Relaxed point defects in Ba2CoWO6 (Fm-3m)

Each is one defect in a periodic cell, named by the atoms that it adds and removes. Nearby atoms may have rearranged, and its site needn't be the most stable one. Unless it was free, the lattice is the bulk crystal's, which may come from another functional.

One O vacancy (Ba16Co8O47W8), relaxed in r2SCAN+U:
79
Lattice="-8.1202 -8.1201 -0.0001 16.2405 8.12 -8.12 0.011 -8.131 8.131" pbc="T T T"
Ba 10.166 2.001 -6.072
Ba 14.22 6.076 -6.107
O 8.117 0.005 -6.01
O 12.175 4.044 -5.987
O 4.06 -2.152 -4.06
O 8.124 -1.962 -4.06
Co 4.06 -0.014 -4.061
O 6.187 -0.025 -4.07
W 8.122 -0.019 -4.057
O 10.057 -0.029 -4.068
O 8.119 1.912 -4.063
O 12.183 2.112 -4.056
O 10.252 4.044 -4.064
W 12.181 4.04 -4.059
O 14.11 4.039 -4.052
Co 8.12 4.032 -4.048
O 8.123 -0.027 -2.168
O 4.067 -4.081 -2.129
Ba 6.062 -2.018 -2.057
Ba 10.19 -2.008 -2.066
Ba 2.012 -2.043 -2.02
Ba 6.106 2.003 -2.014
Ba 10.146 1.996 -2.008
Ba 14.191 1.997 -2.048
O 8.131 -4.179 -1.878
O 0.003 -4.075 -1.931
O 4.05 -0.024 -1.933
O 12.197 -0.028 -1.927
O -6.011 -8.113 -0.003
Co 0.005 -8.105 0.006
O 6.021 -8.125 0.008
O -4.063 -6.206 -0.001
O 4.071 -6.213 0.007
O 0.004 -5.983 0.003
O 6.241 -4.179 0.009
O 10.016 -4.189 0.012
Co -4.046 -4.089 0
O -1.931 -4.076 0.003
W 0.003 -4.093 0.003
O 1.938 -4.082 0.007
Co 4.053 -4.09 0.002
W 8.131 -3.94 0.009
O 0.002 -2.157 0.002
O 8.125 -2.122 0.011
O 4.058 -1.96 0.004
O 12.196 -1.965 0.009
Co 0.007 -0.052 0.007
W 4.062 -0.017 0.002
O 5.951 -0.025 0.003
O 10.3 -0.03 0.008
W 12.189 -0.023 0.008
O 4.083 -8.154 1.943
O -4.069 -8.147 1.936
O 8.133 -4.187 1.897
O 0.006 -4.081 1.939
Ba -2.008 -6.123 2.026
Ba 2.02 -6.114 2.019
Ba 2.027 -2.059 2.027
Ba -2.065 -10.129 2.069
Ba 2.076 -10.133 2.076
Ba 6.084 -6.134 2.063
O 4.071 -4.081 2.141
O 0.008 -8.148 2.18
O -4.053 -10.276 4.066
O 0.009 -10.083 4.078
O 1.943 -8.153 4.083
Co -4.055 -8.14 4.065
O -1.927 -8.146 4.076
W 0.008 -8.142 4.069
O 0.007 -6.211 4.071
O 4.073 -6.012 4.072
Co 0.002 -4.091 4.051
O 2.143 -4.081 4.07
W 4.07 -4.087 4.069
O 6 -4.084 4.066
O -4.052 -12.204 5.998
O 0.009 -8.123 6.021
Ba -2.001 -10.18 6.118
Ba 2.065 -6.135 6.081
